Relaxed point defects in SrAlSiN3 (Cc)

Each is one defect in a periodic cell, named by the atoms that it adds and removes. Nearby atoms may have rearranged, and its site needn't be the most stable one. Unless it was free, the lattice is the bulk crystal's, which may come from another functional.

One N vacancy (Al12N35Si12Sr12, charge +3), loosely relaxed in r2SCAN:
71
Lattice="9.8646 0 0.0343 4.9323 -8.6437 0.0172 0.0181 0 -10.3157" pbc="T T T"
N 9.941 -1.711 -10.272
N 9.955 -7.423 -10.248
N 5.007 -4.587 -10.231
N 12.584 -6.543 -9.601
N 7.599 -3.644 -9.603
N 2.646 -0.739 -9.624
N 7.141 -6.403 -9.475
N 2.269 -3.501 -9.484
N 7.185 -0.633 -9.476
Al 12.732 -6.564 -7.817
Si 7.062 -6.507 -7.799
Al 8.14 -3.712 -7.826
Si 11.628 -3.713 -7.769
Al 3.168 -0.89 -7.842
Si 6.694 -0.863 -7.793
Sr 9.909 -6.897 -7.689
N 9.947 -4.052 -7.684
Sr 4.963 -3.764 -7.706
Sr 9.88 -1.184 -7.708
N 4.996 -1.074 -7.698
N 7.446 -7.913 -6.996
N 12.535 -4.991 -7.005
N 7.544 -2.142 -7.027
N 12.185 -8.024 -6.869
N 7.181 -5.102 -6.897
N 2.272 -2.26 -6.911
Al 8.104 -7.781 -5.168
N 9.928 -7.474 -5.169
Al 3.179 -4.893 -5.219
Si 6.673 -4.909 -5.156
N 4.997 -4.642 -5.189
Si 1.748 -2.03 -5.209
Al 8.101 -2.017 -5.222
N 9.925 -1.713 -5.152
Si 11.619 -7.792 -5.144
Sr 9.892 -4.669 -5.091
Sr 4.944 -1.784 -5.106
Sr 4.951 -7.603 -5.034
N 2.619 -0.744 -4.458
N 12.495 -6.506 -4.421
N 7.56 -3.632 -4.445
N 7.183 -6.381 -4.31
N 2.258 -3.502 -4.33
N 7.186 -0.621 -4.314
Al 3.171 -0.874 -2.66
N 4.998 -6.973 -2.567
Si 6.687 -6.62 -2.609
Al 13.035 -6.638 -2.623
Sr 4.939 -3.939 -2.572
Al 8.102 -3.767 -2.642
Si 11.62 -3.747 -2.593
N 4.992 -1.16 -2.558
Sr 9.874 -1.175 -2.572
Si 6.68 -0.864 -2.613
Sr 9.897 -6.838 -2.54
N 9.929 -4.052 -2.543
N 7.569 -7.894 -1.861
N 7.546 -2.156 -1.866
N 12.503 -5.028 -1.836
N 12.122 -8.034 -1.712
N 7.155 -5.146 -1.725
N 2.261 -2.271 -1.748
Al 8.131 -7.802 -0.096
Sr 4.964 -7.662 -0.137
Al 3.189 -4.876 -0.088
Si 6.654 -4.869 -0.052
Si 1.744 -2.026 -0.066
Al 8.102 -2.018 -0.084
Si 11.608 -7.817 -0.038
Sr 9.894 -4.652 -0.001
Sr 4.938 -1.81 -0.036

One N vacancy (Al12N35Si12Sr12, charge -3), loosely relaxed in r2SCAN:
71
Lattice="9.8646 0 0.0343 4.9323 -8.6437 0.0172 0.0181 0 -10.3157" pbc="T T T"
Al 8.119 -7.49 -10.251
Sr 4.884 -1.701 -10.291
N 9.922 -1.735 -10.277
Sr 5.137 -7.439 -10.172
N 12.594 -6.521 -9.614
N 7.593 -3.719 -9.611
N 2.59 -0.684 -9.61
N 2.239 -3.489 -9.484
N 7.198 -0.661 -9.477
Sr 5.087 -4.151 -7.856
Si 6.707 -6.68 -7.842
Al 13.029 -6.677 -7.774
Al 8.138 -3.798 -7.818
Si 11.636 -3.742 -7.754
Al 3.15 -0.862 -7.801
Si 6.661 -0.879 -7.794
Sr 9.789 -6.835 -7.694
N 9.957 -4.066 -7.671
N 4.979 -1.222 -7.713
Sr 9.898 -1.061 -7.727
N 4.937 -7.041 -7.557
N 7.591 -2.14 -7.055
N 12.528 -5.025 -7.028
N 7.478 -8 -6.867
N 12.026 -8.037 -6.902
N 7.287 -5.187 -6.852
N 2.237 -2.273 -6.896
Al 3.214 -4.907 -5.275
Al 8.124 -1.996 -5.256
Al 8.112 -7.796 -5.16
Si 11.603 -7.791 -5.188
Si 6.716 -4.915 -5.202
N 5.028 -4.575 -5.154
Si 1.745 -2.026 -5.204
Sr 4.939 -1.868 -5.186
Sr 5.047 -7.582 -5.143
N 9.929 -7.446 -5.063
Sr 9.874 -4.72 -5.131
N 9.934 -1.674 -5.099
N 12.542 -6.53 -4.463
N 7.608 -3.605 -4.505
N 2.658 -0.79 -4.417
N 7.191 -6.384 -4.306
N 2.245 -3.523 -4.349
N 7.155 -0.636 -4.347
Al 8.099 -3.71 -2.704
Si 6.682 -6.571 -2.596
Al 13.061 -6.636 -2.642
N 9.914 -4.042 -2.569
Sr 4.931 -3.902 -2.553
Si 11.594 -3.731 -2.61
N 5.001 -1.175 -2.569
Al 3.183 -0.841 -2.629
Si 6.679 -0.85 -2.634
N 5 -6.95 -2.55
Sr 9.874 -6.82 -2.472
Sr 9.877 -0.996 -2.48
N 7.598 -7.856 -1.859
N 7.08 -5.012 -1.911
N 12.444 -5.035 -1.875
N 7.598 -2.103 -1.893
N 12.127 -8.025 -1.758
N 2.234 -2.251 -1.75
Si 6.622 -5.037 -0.084
Al 3.167 -4.855 -0.119
N 4.918 -4.357 -0.13
Al 8.082 -2.07 -0.067
Si 11.676 -7.808 -0.03
N 10.006 -7.539 0.027
Sr 9.841 -4.694 0.023
Si 1.724 -2.009 -0.04

One N vacancy (Al12N35Si12Sr12, charge +1), loosely relaxed in r2SCAN:
71
Lattice="9.8646 0 0.0343 4.9323 -8.6437 0.0172 0.0181 0 -10.3157" pbc="T T T"
N 9.953 -7.431 -10.26
N 5.012 -4.566 -10.263
N 9.942 -1.699 -10.271
N 12.577 -6.533 -9.601
N 7.599 -3.639 -9.605
N 2.655 -0.747 -9.625
N 7.157 -6.396 -9.477
N 2.257 -3.506 -9.493
N 7.184 -0.628 -9.478
Si 6.69 -6.591 -7.782
Al 12.984 -6.609 -7.803
Al 8.127 -3.753 -7.81
Si 11.633 -3.737 -7.762
Al 3.171 -0.872 -7.824
Si 6.693 -0.852 -7.782
Sr 9.858 -6.844 -7.7
N 9.949 -4.062 -7.681
Sr 4.975 -3.846 -7.708
N 5 -1.121 -7.698
Sr 9.886 -1.136 -7.702
N 7.486 -7.915 -7.008
N 12.543 -5.01 -7.017
N 7.564 -2.141 -7.031
N 12.16 -8.019 -6.878
N 7.175 -5.133 -6.897
N 2.264 -2.267 -6.911
Al 8.099 -7.775 -5.213
Si 11.617 -7.784 -5.173
Al 3.186 -4.89 -5.237
Si 6.681 -4.903 -5.187
Si 1.749 -2.027 -5.213
Al 8.106 -2.011 -5.227
Sr 4.965 -7.582 -5.104
N 9.928 -7.465 -5.148
Sr 9.886 -4.686 -5.108
N 5.001 -4.592 -5.142
Sr 4.946 -1.791 -5.123
N 9.929 -1.695 -5.133
N 2.634 -0.748 -4.459
N 12.508 -6.509 -4.431
N 7.577 -3.63 -4.448
N 7.179 -6.381 -4.313
N 2.245 -3.506 -4.335
N 7.177 -0.619 -4.318
Al 3.176 -0.873 -2.66
N 5 -6.969 -2.563
Si 6.686 -6.622 -2.615
Al 13.044 -6.638 -2.631
Sr 4.952 -3.946 -2.561
Al 8.109 -3.762 -2.646
Si 11.617 -3.745 -2.597
N 4.996 -1.175 -2.552
Sr 9.882 -1.124 -2.557
Si 6.682 -0.861 -2.614
Sr 9.889 -6.841 -2.545
N 9.931 -4.064 -2.536
N 7.578 -7.895 -1.863
N 7.567 -2.143 -1.87
N 12.511 -5.021 -1.848
N 2.25 -2.266 -1.753
N 12.112 -8.026 -1.719
N 7.164 -5.144 -1.733
Al 8.115 -7.774 -0.07
Sr 4.968 -7.614 -0.057
Al 3.187 -4.885 -0.085
Si 1.744 -2.026 -0.059
Al 8.104 -2.016 -0.072
Si 11.614 -7.794 -0.024
Si 6.667 -4.897 -0.037
Sr 9.884 -4.671 0.022
Sr 4.941 -1.801 0.002

One N vacancy (Al12N35Si12Sr12, charge -1), loosely relaxed in r2SCAN:
71
Lattice="9.8646 0 0.0343 4.9323 -8.6437 0.0172 0.0181 0 -10.3157" pbc="T T T"
Sr 4.857 -1.739 -10.283
N 9.908 -1.712 -10.266
Al 7.994 -7.563 -10.202
N 9.889 -7.38 -10.232
N 12.532 -6.507 -9.608
N 7.607 -3.728 -9.647
N 2.571 -0.695 -9.566
N 2.262 -3.476 -9.478
N 7.119 -0.63 -9.511
N 5.081 -6.931 -7.797
Si 6.854 -6.786 -7.776
Al 13.093 -6.655 -7.818
Sr 5.077 -4.08 -7.79
Al 8.16 -3.804 -7.837
Al 3.169 -0.899 -7.766
Si 6.686 -0.87 -7.797
N 9.98 -4.094 -7.688
Si 11.662 -3.758 -7.743
N 4.999 -1.186 -7.692
Sr 9.945 -1.069 -7.714
Sr 9.863 -6.866 -7.64
N 7.61 -2.151 -7.09
N 12.577 -5.035 -7.032
N 12.138 -8.036 -6.892
N 7.282 -5.216 -6.894
N 2.269 -2.303 -6.872
N 7.448 -8.086 -6.79
Al 3.217 -4.898 -5.264
Al 8.13 -1.999 -5.275
Si 11.627 -7.797 -5.18
Sr 5.02 -7.556 -5.186
Si 6.728 -4.926 -5.212
N 5.041 -4.589 -5.162
Si 1.756 -2.027 -5.186
Al 8.121 -7.825 -5.118
N 9.942 -7.477 -5.078
Sr 9.907 -4.713 -5.129
Sr 4.938 -1.832 -5.144
N 9.942 -1.675 -5.118
N 12.529 -6.514 -4.46
N 7.631 -3.622 -4.533
N 2.645 -0.793 -4.365
N 7.197 -6.4 -4.31
N 2.26 -3.522 -4.327
N 7.165 -0.638 -4.332
Al 8.106 -3.695 -2.726
N 4.972 -6.957 -2.586
Si 6.652 -6.589 -2.626
Al 13.024 -6.632 -2.647
N 9.917 -4.034 -2.555
Sr 4.899 -3.905 -2.577
Si 11.6 -3.73 -2.598
Al 3.167 -0.84 -2.587
Si 6.664 -0.836 -2.617
Sr 9.825 -6.808 -2.489
N 4.986 -1.163 -2.527
Sr 9.887 -1.044 -2.544
N 7.08 -5.02 -1.948
N 12.459 -5.023 -1.854
N 7.59 -2.098 -1.9
N 7.54 -7.848 -1.801
N 12.05 -7.99 -1.731
N 2.234 -2.253 -1.719
Si 6.633 -4.961 -0.214
Al 3.166 -4.865 -0.103
N 4.951 -4.45 -0.065
Al 8.067 -2.038 -0.078
Si 11.561 -7.757 -0.02
Sr 4.987 -7.512 0
Sr 9.911 -4.649 0.033
Si 1.711 -2.001 -0.029

One N vacancy (Al12N35Si12Sr12, charge +2, atomic moments summing to 0.4 μB), relaxed in r2SCAN:
71
Lattice="9.8646 0 0.0343 4.9323 -8.6437 0.0172 0.0181 0 -10.3157" pbc="T T T"
N 9.956 -7.432 -10.254
N 9.944 -1.703 -10.271
N 5.013 -4.584 -10.246
N 12.577 -6.534 -9.598
N 7.6 -3.639 -9.605
N 2.65 -0.739 -9.624
N 7.16 -6.4 -9.474
N 2.264 -3.503 -9.487
N 7.185 -0.63 -9.476
Si 6.874 -6.55 -7.789
Al 12.847 -6.588 -7.808
Al 8.132 -3.732 -7.818
Si 11.627 -3.725 -7.765
Al 3.172 -0.884 -7.833
Si 6.688 -0.86 -7.788
Sr 9.877 -6.863 -7.693
N 9.946 -4.053 -7.686
Sr 4.971 -3.816 -7.709
Sr 9.882 -1.156 -7.704
N 4.995 -1.11 -7.702
N 7.482 -7.913 -7.005
N 12.536 -5.001 -7.01
N 7.554 -2.141 -7.03
N 12.166 -8.022 -6.876
N 7.186 -5.122 -6.896
N 2.267 -2.264 -6.912
Al 8.107 -7.777 -5.19
Si 11.62 -7.788 -5.159
N 9.931 -7.472 -5.155
Al 3.184 -4.891 -5.228
Si 6.681 -4.907 -5.17
N 5.003 -4.62 -5.167
Si 1.751 -2.027 -5.211
Al 8.105 -2.013 -5.226
Sr 4.954 -7.584 -5.085
Sr 9.888 -4.68 -5.105
Sr 4.944 -1.789 -5.117
N 9.929 -1.704 -5.142
N 2.626 -0.743 -4.458
N 12.504 -6.507 -4.426
N 7.568 -3.629 -4.446
N 7.179 -6.385 -4.312
N 2.253 -3.503 -4.333
N 7.182 -0.62 -4.316
Al 3.17 -0.874 -2.66
N 4.995 -6.972 -2.566
Si 6.682 -6.623 -2.612
Al 13.036 -6.637 -2.624
Sr 4.948 -3.942 -2.567
Al 8.102 -3.764 -2.643
Si 11.617 -3.745 -2.596
N 4.991 -1.167 -2.556
Sr 9.88 -1.146 -2.562
Si 6.679 -0.863 -2.615
Sr 9.896 -6.835 -2.543
N 9.927 -4.056 -2.541
N 7.573 -7.894 -1.862
N 7.556 -2.148 -1.867
N 12.508 -5.021 -1.842
N 12.116 -8.032 -1.714
N 7.158 -5.147 -1.729
N 2.253 -2.27 -1.749
Al 8.126 -7.788 -0.084
Sr 4.963 -7.632 -0.085
Al 3.189 -4.88 -0.086
Si 1.746 -2.025 -0.061
Al 8.105 -2.015 -0.079
Si 11.613 -7.804 -0.03
Si 6.665 -4.883 -0.043
Sr 9.889 -4.668 0.011
Sr 4.938 -1.809 -0.016

One N vacancy (Al12N35Si12Sr12, charge -2, atomic moments summing to 0.4 μB), loosely relaxed in r2SCAN:
71
Lattice="9.8646 0 0.0343 4.9323 -8.6437 0.0172 0.0181 0 -10.3157" pbc="T T T"
Sr 5.049 -7.489 -10.263
N 9.966 -7.504 -10.254
Sr 4.87 -1.694 -10.282
N 9.915 -1.722 -10.272
Al 8.05 -7.47 -10.201
N 12.557 -6.513 -9.61
N 7.589 -3.719 -9.63
N 2.574 -0.67 -9.582
N 2.263 -3.472 -9.475
N 7.175 -0.649 -9.488
Si 6.796 -6.759 -7.816
Al 13.064 -6.663 -7.798
Sr 5.083 -4.106 -7.828
Al 8.151 -3.805 -7.833
Al 3.163 -0.884 -7.784
Si 6.68 -0.877 -7.792
N 5.014 -6.974 -7.694
Sr 9.835 -6.847 -7.677
N 9.971 -4.075 -7.677
Si 11.652 -3.747 -7.746
N 4.994 -1.204 -7.698
Sr 9.924 -1.072 -7.719
N 7.6 -2.152 -7.071
N 12.551 -5.03 -7.029
N 12.095 -8.039 -6.894
N 7.276 -5.21 -6.89
N 2.259 -2.289 -6.876
N 7.458 -8.055 -6.822
Al 3.215 -4.898 -5.27
Al 8.129 -2.002 -5.267
Si 11.615 -7.796 -5.183
Sr 5.026 -7.567 -5.179
Si 6.722 -4.923 -5.216
N 5.035 -4.58 -5.163
Si 1.752 -2.024 -5.189
Sr 4.935 -1.845 -5.159
Al 8.116 -7.813 -5.137
N 9.935 -7.465 -5.075
Sr 9.899 -4.722 -5.123
N 9.939 -1.673 -5.109
N 12.53 -6.518 -4.465
N 7.625 -3.621 -4.526
N 2.649 -0.788 -4.38
N 7.189 -6.395 -4.316
N 2.253 -3.521 -4.333
N 7.161 -0.638 -4.339
Al 8.1 -3.705 -2.719
N 4.978 -6.955 -2.581
Si 6.658 -6.58 -2.621
Al 13.036 -6.632 -2.649
N 9.914 -4.037 -2.56
Sr 4.906 -3.896 -2.559
Si 11.595 -3.728 -2.599
Al 3.171 -0.832 -2.596
Si 6.672 -0.842 -2.625
Sr 9.838 -6.821 -2.461
N 4.992 -1.16 -2.545
Sr 9.884 -1.023 -2.518
N 7.064 -5.014 -1.945
N 12.449 -5.028 -1.861
N 7.592 -2.103 -1.899
N 7.552 -7.843 -1.815
N 12.096 -8.009 -1.744
N 2.237 -2.25 -1.729
Si 6.646 -5.003 -0.172
Al 3.166 -4.86 -0.108
N 4.943 -4.427 -0.094
Al 8.076 -2.058 -0.073
Si 11.625 -7.792 -0.023
Sr 9.876 -4.68 0.032
Si 1.721 -1.995 -0.03

One N vacancy (Al12N35Si12Sr12, charge -4, atomic moments summing to 0.4 μB), loosely relaxed in r2SCAN:
71
Lattice="9.8646 0 0.0343 4.9323 -8.6437 0.0172 0.0181 0 -10.3157" pbc="T T T"
Sr 9.836 -4.691 -10.275
Sr 4.921 -1.735 -10.273
Al 8.015 -7.468 -10.193
Sr 5.019 -7.448 -10.249
N 12.521 -6.494 -9.595
N 7.57 -3.643 -9.614
N 2.677 -0.786 -9.617
N 2.216 -3.518 -9.483
N 7.211 -0.629 -9.471
Si 6.753 -6.681 -7.992
Sr 5.116 -4.203 -7.85
Al 13.025 -6.664 -7.774
Al 8.135 -3.799 -7.824
Al 3.178 -0.871 -7.806
Si 6.685 -0.87 -7.783
Sr 9.796 -6.817 -7.697
N 9.958 -4.043 -7.659
Si 11.636 -3.742 -7.749
N 5.008 -1.22 -7.694
Sr 9.952 -1.026 -7.741
N 4.94 -7.008 -7.613
N 7.627 -2.12 -7.05
N 12.517 -5.024 -7.015
N 7.483 -7.995 -6.895
N 12.042 -8.028 -6.891
N 2.254 -2.276 -6.892
N 7.307 -5.171 -6.818
Al 3.215 -4.899 -5.273
Al 8.141 -1.987 -5.254
Al 8.111 -7.794 -5.184
Si 11.603 -7.784 -5.186
Sr 5.052 -7.556 -5.194
Si 6.728 -4.906 -5.192
Si 1.758 -2.026 -5.206
Sr 4.952 -1.886 -5.19
N 9.93 -7.446 -5.056
Sr 9.859 -4.73 -5.137
N 5.031 -4.58 -5.131
N 9.95 -1.664 -5.094
N 12.539 -6.52 -4.468
N 7.604 -3.584 -4.483
N 2.679 -0.794 -4.424
N 7.194 -6.387 -4.305
N 2.235 -3.529 -4.349
N 7.159 -0.627 -4.342
Al 13.041 -6.637 -2.653
Al 8.089 -3.711 -2.684
N 4.981 -6.949 -2.583
Si 6.671 -6.577 -2.598
N 9.906 -4.048 -2.57
Si 11.585 -3.743 -2.612
N 5.004 -1.187 -2.563
Al 3.185 -0.854 -2.626
Si 6.678 -0.842 -2.632
Sr 4.933 -3.918 -2.524
Sr 9.908 -0.992 -2.5
Sr 9.821 -6.825 -2.445
N 7.566 -7.88 -1.873
N 7.078 -5.026 -1.902
N 12.44 -5.04 -1.878
N 7.615 -2.082 -1.891
N 12.099 -8.011 -1.751
N 2.233 -2.271 -1.76
Al 3.151 -4.857 -0.114
N 4.919 -4.427 -0.113
Al 8.1 -2.032 -0.064
Si 11.626 -7.789 -0.018
N 9.956 -7.554 0.034
Si 6.673 -5.096 0.005
Si 1.744 -2.029 -0.041
N 9.924 -1.707 0.029

One Al vacancy (Al11N36Si12Sr12, charge -3), loosely relaxed in r2SCAN:
71
Lattice="9.8646 0 0.0343 4.9323 -8.6437 0.0172 0.0181 0 -10.3157" pbc="T T T"
Sr 9.931 -4.754 -10.265
N 5.015 -4.572 -10.257
Sr 4.917 -1.91 -10.266
N 9.925 -1.605 -10.236
N 12.529 -6.569 -9.662
N 7.64 -3.649 -9.648
N 2.659 -0.736 -9.605
N 7.183 -6.387 -9.517
N 2.245 -3.473 -9.507
N 7.126 -0.67 -9.491
Al 13 -6.655 -7.851
N 4.99 -6.911 -7.78
Si 6.686 -6.621 -7.814
Al 8.149 -3.761 -7.82
Si 11.625 -3.754 -7.773
Al 3.182 -0.899 -7.812
Si 6.679 -0.904 -7.772
Sr 9.859 -6.827 -7.674
N 9.944 -4.065 -7.706
N 4.996 -1.241 -7.707
Sr 9.912 -0.961 -7.593
Sr 4.858 -4.038 -7.503
N 7.543 -7.922 -7.073
N 12.443 -5.091 -7.149
N 7.621 -2.149 -7.053
N 7.254 -5.189 -6.953
N 12.104 -8.059 -6.883
N 2.244 -2.272 -6.881
Al 8.026 -7.776 -5.255
Al 8.194 -2.055 -5.253
Si 11.532 -7.913 -5.154
N 9.851 -7.585 -5.209
Sr 4.621 -6.801 -5.195
Si 6.926 -4.856 -5.203
Sr 10.51 -4.847 -5.163
N 5.327 -4.358 -5.077
Si 1.731 -1.962 -5.145
Sr 4.808 -1.852 -5.131
N 9.942 -1.497 -5.136
N 8.041 -3.752 -4.539
N 7.066 -0.796 -4.352
N 2.648 -0.696 -4.428
N 7.181 -6.4 -4.321
N 12.207 -6.663 -4.245
N 2.214 -3.299 -4.166
Si 6.649 -6.605 -2.652
Sr 4.83 -4.011 -2.669
Al 8.206 -3.795 -2.686
Sr 9.895 -0.956 -2.658
N 4.944 -6.882 -2.577
Sr 9.872 -6.859 -2.636
Al 12.95 -6.641 -2.59
Al 3.156 -0.885 -2.644
Si 6.658 -0.932 -2.628
Si 11.607 -3.688 -2.536
N 4.97 -1.218 -2.493
N 9.968 -4.132 -2.382
N 7.503 -7.898 -1.862
N 7.616 -2.172 -1.914
N 7.14 -5.126 -1.781
N 12.502 -4.998 -1.801
N 12.095 -8.099 -1.711
N 2.219 -2.213 -1.68
Al 8.097 -7.779 -0.082
Al 3.18 -4.889 -0.059
Si 6.674 -4.89 -0.063
Al 8.121 -2.016 -0.094
Si 11.579 -7.843 -0.043
Sr 4.955 -7.563 -0.016
N 9.908 -7.459 0.026
Si 1.706 -1.985 -0.028

One Al vacancy (Al11N36Si12Sr12, charge -2, atomic moments summing to 0.7 μB), loosely relaxed in r2SCAN:
71
Lattice="9.8646 0 0.0343 4.9323 -8.6437 0.0172 0.0181 0 -10.3157" pbc="T T T"
Sr 9.944 -4.746 -10.276
N 5.012 -4.564 -10.262
Sr 4.92 -1.874 -10.279
N 9.923 -1.63 -10.237
N 12.523 -6.561 -9.649
N 7.637 -3.654 -9.64
N 2.658 -0.732 -9.611
N 7.173 -6.394 -9.518
N 2.249 -3.469 -9.494
N 7.136 -0.664 -9.483
N 4.993 -6.91 -7.769
Si 6.688 -6.645 -7.823
Al 13.006 -6.644 -7.844
Al 8.17 -3.766 -7.826
Si 11.649 -3.758 -7.759
Al 3.182 -0.905 -7.822
Si 6.685 -0.898 -7.772
Sr 9.867 -6.839 -7.687
N 9.963 -4.083 -7.7
N 5 -1.232 -7.711
Sr 4.905 -3.994 -7.576
Sr 9.931 -0.965 -7.6
N 7.552 -7.93 -7.077
N 12.515 -5.065 -7.124
N 7.618 -2.159 -7.057
N 7.272 -5.21 -6.955
N 12.117 -8.058 -6.87
N 2.251 -2.269 -6.875
Al 8.034 -7.796 -5.264
Al 8.168 -2.027 -5.263
N 9.857 -7.596 -5.203
Sr 4.605 -6.829 -5.206
Si 6.967 -4.935 -5.239
Sr 10.546 -4.862 -5.179
Si 11.54 -7.903 -5.147
N 5.398 -4.304 -5.058
Si 1.734 -1.984 -5.143
Sr 4.809 -1.816 -5.13
N 9.931 -1.573 -5.131
N 7.892 -3.709 -4.497
N 2.627 -0.699 -4.43
N 7.186 -6.417 -4.328
N 7.073 -0.782 -4.343
N 12.218 -6.65 -4.248
N 2.247 -3.316 -4.172
Sr 9.883 -0.963 -2.655
N 4.929 -6.862 -2.602
Sr 9.867 -6.868 -2.628
Si 6.636 -6.609 -2.65
Al 12.93 -6.633 -2.58
Sr 4.829 -3.983 -2.616
Al 8.166 -3.786 -2.642
Si 11.603 -3.684 -2.551
Al 3.137 -0.883 -2.645
Si 6.647 -0.925 -2.623
N 9.944 -4.124 -2.46
N 4.956 -1.203 -2.504
N 7.492 -7.895 -1.867
N 7.588 -2.17 -1.894
N 7.13 -5.134 -1.778
N 12.479 -4.989 -1.788
N 12.094 -8.098 -1.707
N 2.208 -2.218 -1.684
Al 8.094 -7.776 -0.088
Si 6.673 -4.896 -0.058
Al 8.115 -2.015 -0.082
Si 11.583 -7.837 -0.038
Sr 4.94 -7.581 -0.018
N 9.908 -7.465 0.021
Al 3.173 -4.883 -0.046
Si 1.71 -1.988 -0.026

One Si vacancy (Al12N36Si11Sr12, charge -4), loosely relaxed in r2SCAN:
71
Lattice="9.8646 0 0.0343 4.9323 -8.6437 0.0172 0.0181 0 -10.3157" pbc="T T T"
N 9.96 -7.476 -10.268
N 5.017 -4.602 -10.281
Sr 5.063 -1.941 -10.284
Sr 9.837 -4.811 -10.248
N 9.97 -1.592 -10.214
N 7.202 -6.465 -9.562
N 12.543 -6.513 -9.637
N 2.174 -3.556 -9.551
N 7.587 -3.617 -9.637
N 2.764 -0.863 -9.63
N 7.196 -0.613 -9.463
N 5.032 -6.926 -7.803
Si 6.756 -6.632 -7.848
Al 13.069 -6.641 -7.829
Al 8.095 -3.761 -7.828
Si 11.561 -3.766 -7.792
Al 3.209 -0.954 -7.813
Si 6.706 -0.866 -7.768
N 9.896 -4.09 -7.707
N 5.032 -1.237 -7.711
Sr 9.905 -6.808 -7.639
Sr 9.899 -0.909 -7.577
Sr 5.025 -4.034 -7.508
N 7.261 -5.214 -7.088
N 12.423 -5.075 -7.094
N 7.573 -7.969 -7.04
N 7.614 -2.122 -7.01
N 12.141 -8.031 -6.912
N 2.186 -2.302 -6.949
Al 2.879 -4.806 -5.267
Al 8.17 -7.939 -5.198
Si 11.676 -7.788 -5.19
N 9.984 -7.566 -5.186
Sr 5.342 -6.624 -5.205
Si 1.673 -2.061 -5.234
Al 8.156 -1.921 -5.157
N 9.946 -1.442 -5.15
Sr 9.153 -4.84 -5.142
N 4.581 -4.282 -5.119
Sr 5.144 -1.886 -5.124
N 12.511 -6.498 -4.463
N 2.79 -0.967 -4.486
N 11.639 -3.587 -4.358
N 7.207 -0.551 -4.26
N 7.544 -3.345 -4.234
N 7.557 -6.613 -4.086
Sr 5.128 -4.033 -2.763
Al 13.083 -6.609 -2.701
Al 3.191 -0.961 -2.657
Sr 9.881 -0.925 -2.675
N 5.059 -6.879 -2.593
Sr 9.847 -6.873 -2.63
Si 6.796 -6.684 -2.577
Si 11.501 -3.786 -2.615
Al 8.116 -3.681 -2.564
Si 6.706 -0.845 -2.589
N 5.021 -1.178 -2.489
N 9.87 -4.174 -2.333
N 12.552 -4.992 -1.923
N 7.499 -8.045 -1.769
N 2.157 -2.289 -1.797
N 7.592 -2.06 -1.755
N 12.143 -7.986 -1.724
N 7.225 -5.178 -1.69
Al 8.141 -7.874 -0.053
Al 3.178 -4.88 -0.139
Si 1.729 -2.045 -0.075
Si 11.621 -7.789 -0.035
Sr 4.962 -7.553 -0.035
Si 6.679 -4.93 -0.04
Al 8.168 -1.979 -0.02

One Si vacancy (Al12N36Si11Sr12, charge -3, atomic moments summing to 0.7 μB), loosely relaxed in r2SCAN:
71
Lattice="9.8646 0 0.0343 4.9323 -8.6437 0.0172 0.0181 0 -10.3157" pbc="T T T"
Sr 9.866 -4.807 -10.251
N 5.016 -4.604 -10.265
Sr 5.018 -1.933 -10.275
N 9.965 -1.619 -10.24
N 12.541 -6.528 -9.628
N 7.608 -3.623 -9.65
N 2.734 -0.846 -9.621
N 7.202 -6.463 -9.549
N 2.191 -3.553 -9.539
N 7.182 -0.638 -9.487
N 5.038 -6.931 -7.791
Si 6.761 -6.622 -7.837
Al 13.076 -6.647 -7.822
Al 8.104 -3.78 -7.841
Si 11.576 -3.767 -7.784
Al 3.198 -0.935 -7.808
Si 6.695 -0.876 -7.785
Sr 9.903 -6.82 -7.664
N 9.909 -4.094 -7.699
N 5.02 -1.223 -7.719
Sr 9.907 -0.918 -7.597
Sr 5.046 -4.01 -7.51
N 7.271 -5.208 -7.065
N 12.447 -5.07 -7.078
N 7.578 -7.954 -7.022
N 7.598 -2.143 -7.025
N 12.146 -8.05 -6.918
N 2.192 -2.296 -6.937
Al 2.939 -4.805 -5.262
Al 8.169 -7.883 -5.187
Si 11.679 -7.783 -5.204
N 9.99 -7.52 -5.183
Sr 5.37 -6.608 -5.211
Si 1.68 -2.075 -5.228
Al 8.125 -1.892 -5.227
Sr 9.299 -4.78 -5.134
N 4.648 -4.282 -5.102
Sr 5.056 -1.853 -5.128
N 9.911 -1.569 -5.145
N 12.536 -6.506 -4.473
N 2.723 -0.906 -4.472
N 11.707 -3.589 -4.347
N 7.186 -0.576 -4.284
N 7.432 -3.293 -4.182
N 7.581 -6.529 -4.074
Al 13.081 -6.622 -2.698
Sr 5.062 -4.014 -2.705
Al 3.179 -0.947 -2.651
Sr 9.899 -0.918 -2.686
N 5.058 -6.874 -2.606
Sr 9.85 -6.884 -2.614
Si 6.791 -6.676 -2.58
Si 11.509 -3.791 -2.617
Si 6.695 -0.85 -2.605
Al 8.102 -3.764 -2.509
N 5.012 -1.175 -2.497
N 9.861 -4.179 -2.397
N 12.52 -5.015 -1.904
N 7.492 -8.034 -1.771
N 2.17 -2.302 -1.795
N 7.609 -2.09 -1.83
N 12.146 -8.011 -1.734
N 7.199 -5.188 -1.671
Al 8.134 -7.864 -0.055
Al 3.18 -4.895 -0.121
Si 1.731 -2.05 -0.073
Al 8.162 -1.991 -0.054
Si 11.624 -7.799 -0.04
Sr 4.967 -7.572 -0.029
N 9.943 -7.486 0.034
Si 6.678 -4.933 -0.017
